Relaxed structures: Fm-3m Ag(111) on C2/m Sr2Ru3O10(100)

15 cells of Ag(111) on 3 of Sr2Ru3O10(100), with [01-1] along [011]; the film is strained by +3.3% and −2.9% in the plane and +0.0% along its normal. The learned potential PET-MAD placed the film on the substrate, for up to three pairs of terminations. DFT then relaxed up to 6 Å on each side of the interface, with the rest of the substrate held and the rest of the film rigid, and the same atoms of each slab alone.

The interface (Ag75O90Ru27Sr18), relaxed in r2SCAN+rVV10:
210
Lattice="5.5284 6.5412 0 -11.0569 6.5412 0 0 0 40.32" pbc="T T F"
O 0.013 2.201 7.409
O -5.515 8.742 7.409
O 0.013 8.742 7.409
Sr -2.756 2.149 7.54
Sr -8.285 8.69 7.54
Sr -2.756 8.69 7.54
O -5.521 6.142 7.659
O 0.008 6.142 7.659
O -5.521 12.683 7.659
O -8.286 6.132 7.851
O -2.757 6.132 7.851
O 2.771 6.132 7.851
O -4.152 3.977 8.875
O -1.36 3.977 8.876
O 1.377 3.977 8.875
O -6.888 10.518 8.876
O -4.152 10.518 8.875
O -1.36 10.518 8.876
Ru 0.007 2.687 9.129
Ru -9.801 5.96 9.091
Ru -6.768 5.96 9.089
Ru -4.272 5.96 9.091
Ru -1.24 5.96 9.089
Ru 1.256 5.96 9.091
Ru 4.289 5.96 9.089
Ru -5.522 9.228 9.129
Ru 0.007 9.228 9.129
O -1.403 1.329 9.406
O -9.636 7.871 9.41
O -6.932 7.87 9.406
O -4.107 7.871 9.41
O -1.403 7.87 9.406
O 1.421 7.871 9.41
O -8.285 5.72 10.243
O -2.756 5.72 10.243
O 2.772 5.72 10.243
O -5.52 5.767 10.567
O 0.008 5.767 10.567
O -5.52 12.308 10.567
O 0.011 2.801 10.937
O -5.518 9.343 10.937
O 0.011 9.343 10.937
Sr -2.759 3.208 10.976
Sr -8.287 9.749 10.976
Sr -2.759 9.749 10.976
Sr 0 0.801 12.578
Sr -5.528 7.342 12.578
Sr 0 7.342 12.578
O -8.293 7.798 12.588
O -2.764 7.798 12.588
O 2.764 7.798 12.588
O -2.764 4.651 12.97
O 2.764 4.651 12.97
O -2.764 11.192 12.97
O -5.528 4.701 13.238
O 0 4.701 13.238
O -5.528 11.242 13.238
O -4.136 2.652 14.345
O -1.392 2.652 14.345
O 1.392 2.652 14.345
O -6.92 9.193 14.345
O -4.136 9.193 14.345
O -1.392 9.193 14.345
Ru -7.027 4.597 14.438
Ru -4.03 4.597 14.438
Ru -1.498 4.597 14.438
Ru 1.498 4.597 14.438
Ru -8.293 7.868 14.438
Ru -2.764 7.868 14.438
Ru 2.764 7.868 14.438
Ru -7.027 11.138 14.438
Ru -4.03 11.138 14.438
O -9.665 6.543 14.531
O -6.92 6.543 14.531
O -4.136 6.543 14.531
O -1.392 6.543 14.531
O 1.392 6.543 14.531
O 4.136 6.543 14.531
O -5.528 4.493 15.638
O 0 4.493 15.638
O -5.528 11.035 15.638
O -2.764 4.543 15.905
O 2.764 4.543 15.905
O -2.764 11.085 15.905
Sr 0 1.852 16.297
O -8.293 7.937 16.288
O -2.764 7.937 16.288
O 2.764 7.937 16.288
Sr -5.528 8.393 16.297
Sr 0 8.393 16.297
O -0.025 6.272 17.555
Sr -3.005 5.915 17.838
Sr 3.009 5.93 17.835
Sr -8.368 5.924 17.866
O -5.59 6.44 17.908
O -5.526 13.008 17.933
O -5.551 3.421 18.37
O -0.026 3.412 18.358
O -5.541 9.949 18.406
O -2.796 3.47 18.685
O 2.756 3.468 18.698
O -2.793 9.942 18.707
Ru 0.002 6.524 19.257
O 1.308 7.859 19.534
O -1.408 1.387 19.601
O -1.314 7.844 19.554
O -9.649 7.927 19.594
Ru -5.585 6.559 19.739
O -4.198 7.876 19.686
O -6.826 7.963 19.738
Ru 0.003 0.061 19.782
Ru -4.325 3.3 19.87
Ru -1.26 3.302 19.853
Ru 1.191 3.314 19.859
O -1.334 5.328 19.901
O 1.339 5.327 19.872
Ru -4.302 9.821 19.891
Ru -1.247 9.819 19.872
Ru -6.815 9.858 19.901
O -6.92 5.221 19.994
O -4.202 5.267 20.03
O 4.198 5.252 20.01
O -4.156 11.807 19.995
O -2.794 3.165 21.17
Sr -8.326 6.903 21.235
Sr -2.704 6.878 21.188
Sr 2.681 6.914 21.208
O -2.742 9.588 21.177
O -8.337 9.735 21.182
O -0.034 3.216 21.336
O -0.014 9.677 21.367
O -5.518 9.757 21.374
O -0.02 0.381 21.691
O -5.668 6.715 21.911
O 0.308 6.758 22.347
Ag -6.027 4.777 23.173
Ag -3.074 4.232 23.374
Ag 2.835 3.418 23.453
Ag -0.166 3.886 23.508
Ag 0.534 8.679 23.526
Ag -2.393 9.2 23.532
Ag 4.671 5.636 23.575
Ag -5.297 9.57 23.579
Ag 0.92 1.288 23.663
Ag -1.981 1.718 23.826
Ag -1.313 6.451 23.813
Ag -4.234 6.894 23.763
Ag -7.061 7.365 23.841
Ag -3.475 11.74 23.76
Ag 1.712 5.956 23.863
Ag -4.679 3.873 25.767
Ag 1.252 3.021 25.877
Ag -1.725 3.466 25.942
Ag -3.914 8.685 25.933
Ag -2.007 10.845 25.916
Ag -0.592 0.814 26.028
Ag 3.137 5.155 25.973
Ag -2.853 6.031 26.004
Ag -8.742 6.934 26.002
Ag 1.913 7.813 26.013
Ag -0.989 8.25 25.961
Ag -6.87 9.112 25.962
Ag -5.044 11.263 25.983
Ag 0.108 5.574 26.063
Ag -5.759 6.457 26.072
Ag -0.343 2.482 28.313
Ag -3.292 2.918 28.313
Ag 1.499 4.662 28.313
Ag -1.449 5.098 28.313
Ag -4.398 5.534 28.313
Ag -7.346 5.97 28.313
Ag -10.295 6.406 28.313
Ag 3.342 6.842 28.313
Ag 0.394 7.279 28.313
Ag -2.555 7.715 28.313
Ag -5.503 8.151 28.313
Ag -8.452 8.587 28.313
Ag -0.712 9.895 28.313
Ag -3.66 10.331 28.313
Ag -6.609 10.767 28.313
Ag 1.026 1.54 30.651
Ag -1.922 1.976 30.651
Ag 2.869 3.72 30.651
Ag -0.08 4.156 30.651
Ag -3.028 4.592 30.651
Ag -5.977 5.029 30.651
Ag -8.925 5.465 30.651
Ag 4.712 5.901 30.651
Ag 1.763 6.337 30.651
Ag -1.185 6.773 30.651
Ag -4.134 7.209 30.651
Ag -7.082 7.645 30.651
Ag 0.658 8.953 30.651
Ag -2.291 9.389 30.651
Ag -5.24 9.825 30.651
Ag -0.556 1.028 33.008
Ag 1.287 3.209 33.008
Ag -1.661 3.645 33.008
Ag -4.61 4.081 33.008
Ag -7.558 4.517 33.008
Ag 3.13 5.389 33.008
Ag 0.182 5.825 33.008
Ag -2.767 6.261 33.008
Ag -5.715 6.697 33.008
Ag -8.664 7.134 33.008
Ag 2.024 8.006 33.008
Ag -0.924 8.442 33.008
Ag -3.873 8.878 33.008
Ag -6.821 9.314 33.008
Ag -4.978 11.494 33.008

The strained slab of Fm-3m Ag(111) alone (Ag75), relaxed in r2SCAN+rVV10:
75
Lattice="5.5284 6.5412 0 -11.0569 6.5412 0 0 0 22.4" pbc="T T F"
Ag 0.929 1.333 6.505
Ag -2.018 1.771 6.506
Ag 2.773 3.513 6.506
Ag -0.176 3.951 6.506
Ag -3.123 4.389 6.505
Ag -6.073 4.823 6.507
Ag 4.617 5.693 6.503
Ag 1.668 6.131 6.504
Ag -1.281 6.569 6.504
Ag -4.229 7.005 6.505
Ag -7.176 7.439 6.504
Ag 0.563 8.75 6.504
Ag -2.386 9.182 6.505
Ag -5.334 9.618 6.506
Ag -3.491 11.8 6.506
Ag -0.646 0.822 8.861
Ag 1.198 3.004 8.862
Ag -1.753 3.44 8.861
Ag -4.699 3.876 8.863
Ag 3.038 5.185 8.861
Ag 0.091 5.621 8.862
Ag -2.856 6.058 8.86
Ag -5.806 6.492 8.862
Ag -8.754 6.931 8.861
Ag 1.935 7.801 8.86
Ag -1.014 8.236 8.862
Ag -3.964 8.672 8.863
Ag -6.909 9.109 8.862
Ag -2.12 10.852 8.862
Ag -5.068 11.289 8.861
Ag -0.381 2.505 11.202
Ag -3.329 2.941 11.202
Ag 1.462 4.686 11.202
Ag -1.486 5.122 11.202
Ag -4.435 5.558 11.202
Ag -7.383 5.994 11.202
Ag -10.332 6.43 11.202
Ag 3.305 6.866 11.202
Ag 0.356 7.302 11.202
Ag -2.592 7.738 11.202
Ag -5.541 8.174 11.202
Ag -8.489 8.61 11.202
Ag -0.749 9.918 11.202
Ag -3.698 10.355 11.202
Ag -6.646 10.791 11.202
Ag 0.989 1.563 13.539
Ag -1.96 1.999 13.539
Ag 2.832 3.744 13.539
Ag -0.117 4.18 13.539
Ag -3.065 4.616 13.539
Ag -6.014 5.052 13.539
Ag -8.962 5.488 13.539
Ag 4.674 5.924 13.539
Ag 1.726 6.36 13.539
Ag -1.223 6.796 13.539
Ag -4.171 7.232 13.539
Ag -7.12 7.668 13.539
Ag 0.62 8.977 13.539
Ag -2.328 9.413 13.539
Ag -5.277 9.849 13.539
Ag -0.593 1.052 15.896
Ag 1.25 3.232 15.896
Ag -1.699 3.668 15.896
Ag -4.647 4.104 15.896
Ag -7.596 4.541 15.896
Ag 3.093 5.413 15.896
Ag 0.144 5.849 15.896
Ag -2.804 6.285 15.896
Ag -5.753 6.721 15.896
Ag -8.701 7.157 15.896
Ag 1.987 8.029 15.896
Ag -0.961 8.465 15.896
Ag -3.91 8.901 15.896
Ag -6.858 9.338 15.896
Ag -5.016 11.518 15.896
